Relaxed surfaces of BaO (Fm-3m)

Miller indices refer to the conventional cell with roughly a = 5.5 Å. A slab's termination, or an adsorbate's site, needn't be the most stable one. Unless it was free, the lattice is the bulk crystal's, which may come from another functional.

A (310) slab (30 Ba and 30 O atoms), relaxed in r2SCAN:
60
Lattice="5.544 0 0 0 17.5316 0 0 0 28.9487" pbc="T T F"
Ba 0 0.336 7.922
O 2.772 0.355 8.164
Ba 2.772 11.617 8.82
O 0 2.611 8.929
Ba 2.772 2.757 8.866
O 0 11.675 9.023
Ba 0 14.032 9.743
Ba 0 5.252 9.756
O 2.772 13.873 9.8
O 2.772 5.268 9.909
O 0 16.808 10.226
Ba 2.772 16.651 10.327
Ba 2.772 7.774 10.542
O 0 7.703 10.728
Ba 0 10.397 11.217
O 2.772 10.538 11.17
Ba 0 1.733 11.446
O 2.772 1.805 11.391
O 0 4.414 12.259
Ba 2.772 13.149 12.309
O 0 13.276 12.257
Ba 2.772 4.349 12.361
O 2.772 7.129 13.037
Ba 0 7.01 13.182
Ba 0 15.794 13.17
O 2.772 15.765 13.277
O 0 9.691 13.987
Ba 2.772 9.675 13.952
O 0 0.916 14.053
Ba 2.772 0.865 14.06
O 2.772 12.232 14.895
Ba 0 12.284 14.888
Ba 0 3.473 14.997
O 2.772 3.458 14.962
O 0 14.916 15.672
Ba 2.772 6.139 15.767
Ba 2.772 14.887 15.778
O 0 6.02 15.912
Ba 0 0 16.639
Ba 0 8.8 16.587
O 2.772 8.734 16.689
O 2.772 17.404 16.691
Ba 2.772 11.415 17.503
O 0 11.344 17.557
Ba 2.772 2.752 17.732
O 0 2.611 17.779
O 2.772 5.445 18.221
Ba 0 5.374 18.406
Ba 0 14.029 18.622
O 2.772 13.873 18.722
O 0 7.881 19.04
O 0 16.807 19.149
Ba 2.772 7.897 19.192
Ba 2.772 16.648 19.205
O 2.772 1.474 19.925
O 2.772 10.538 20.02
Ba 0 1.532 20.129
Ba 0 10.392 20.083
O 0 12.793 20.785
Ba 2.772 12.812 21.027

A (511) slab (30 Ba and 30 O atoms), relaxed in r2SCAN:
60
Lattice="7.8404 0 0 -1.9601 10.185 0 0 0 31.8041" pbc="T T F"
Ba 0.01 0.584 7.903
O 1.694 2.142 8.637
O 6.138 2.121 8.656
Ba 3.929 3.639 8.929
Ba -0.006 4.038 9.085
O 2 5.735 9.718
O 5.791 5.696 9.7
Ba 3.91 7.472 10.046
Ba 0.049 7.583 10.112
O 5.898 9.554 10.12
O 1.92 9.347 10.791
Ba 1.98 1.118 11.033
Ba 5.824 1.063 11.009
O 3.914 3.006 11.459
O 0.029 3.122 11.656
Ba 1.996 4.883 12.168
Ba 5.859 4.879 12.161
O -0.037 6.857 12.609
O 3.969 6.875 12.638
Ba 1.972 8.674 13.268
Ba 5.876 8.676 13.29
O 1.914 0.389 13.807
O 5.919 0.386 13.824
Ba 3.923 2.243 14.299
Ba -0.006 2.265 14.271
O 1.983 4.164 14.916
O 5.845 4.152 14.87
Ba 0.003 6.007 15.351
Ba 3.92 6.018 15.378
O 1.96 7.922 15.902
O 5.88 7.922 15.902
Ba 0.001 9.826 16.426
Ba 3.917 9.836 16.453
O 0.035 1.506 16.934
O 3.897 1.495 16.888
Ba 1.957 3.415 17.506
Ba 5.886 3.394 17.533
O -0.039 5.273 17.98
O 3.966 5.269 17.997
Ba 1.948 7.169 18.536
Ba 5.885 7.167 18.514
O -0.049 8.968 19.166
O 3.957 8.986 19.195
Ba 0.021 0.78 19.643
Ba 3.884 0.775 19.636
O 5.851 2.536 20.148
O 1.967 2.652 20.345
Ba 3.901 4.541 20.771
Ba 0.056 4.595 20.795
O 2 6.496 21.013
O 5.862 6.289 21.684
Ba 3.871 8.261 21.692
Ba 0.01 8.371 21.758
O -1.871 10.147 22.104
O 1.92 10.109 22.086
Ba 5.887 1.62 22.719
Ba 1.951 2.019 22.875
O -0.257 3.537 23.148
O 4.186 3.516 23.167
Ba 5.871 5.075 23.901

A (310) slab (15 Ba and 15 O atoms), relaxed in r2SCAN:
30
Lattice="5.544 0 0 0 8.7658 0 0 0 28.0722" pbc="T T F"
Ba 0 0.257 7.941
O 2.772 0.312 8.131
Ba 2.772 2.706 8.845
O 0 2.556 8.938
Ba 0 5.166 9.726
O 2.772 5.191 9.887
Ba 2.772 7.82 10.348
O 0 7.882 10.272
Ba 0 1.704 11.437
O 2.772 1.832 11.385
O 0 4.445 12.243
Ba 2.772 4.379 12.336
Ba 0 7.027 13.118
O 2.772 7.083 13.14
O 0 0.877 14.036
Ba 2.772 0.877 14.036
O 2.772 3.436 14.932
Ba 0 3.492 14.954
Ba 2.772 6.14 15.736
O 0 6.074 15.829
Ba 0 0.049 16.635
O 2.772 8.687 16.687
Ba 2.772 2.699 17.724
O 0 2.637 17.8
O 2.772 5.328 18.185
Ba 0 5.353 18.346
O 0 7.963 19.134
Ba 2.772 7.813 19.228
O 2.772 1.441 19.941
Ba 0 1.496 20.131

A (110) slab (16 Ba and 16 O atoms), relaxed in r2SCAN:
32
Lattice="5.544 0 0 0 7.8404 0 0 0 31.4808" pbc="T T F"
Ba 0 0 8.121
O 2.772 0 8.307
O 0 1.736 9.941
Ba 2.772 1.892 9.904
Ba 2.772 5.949 9.904
O 0 6.104 9.941
O 2.772 0 11.746
Ba 0 3.92 11.675
Ba 0 0 11.937
O 2.772 3.92 11.859
O 0 2.048 13.782
Ba 2.772 1.991 13.786
O 0 5.792 13.782
Ba 2.772 5.85 13.786
O 2.772 0 15.737
Ba 0 3.92 15.686
O 2.772 3.92 15.744
Ba 0 0 15.795
O 0 1.872 17.699
Ba 2.772 1.929 17.695
Ba 2.772 5.911 17.695
O 0 5.968 17.699
Ba 0 3.92 19.544
O 2.772 0 19.621
O 2.772 3.92 19.734
Ba 0 0 19.806
O 0 2.184 21.54
O 0 5.657 21.54
Ba 2.772 2.028 21.577
Ba 2.772 5.812 21.577
O 2.772 3.92 23.173
Ba 0 3.92 23.359
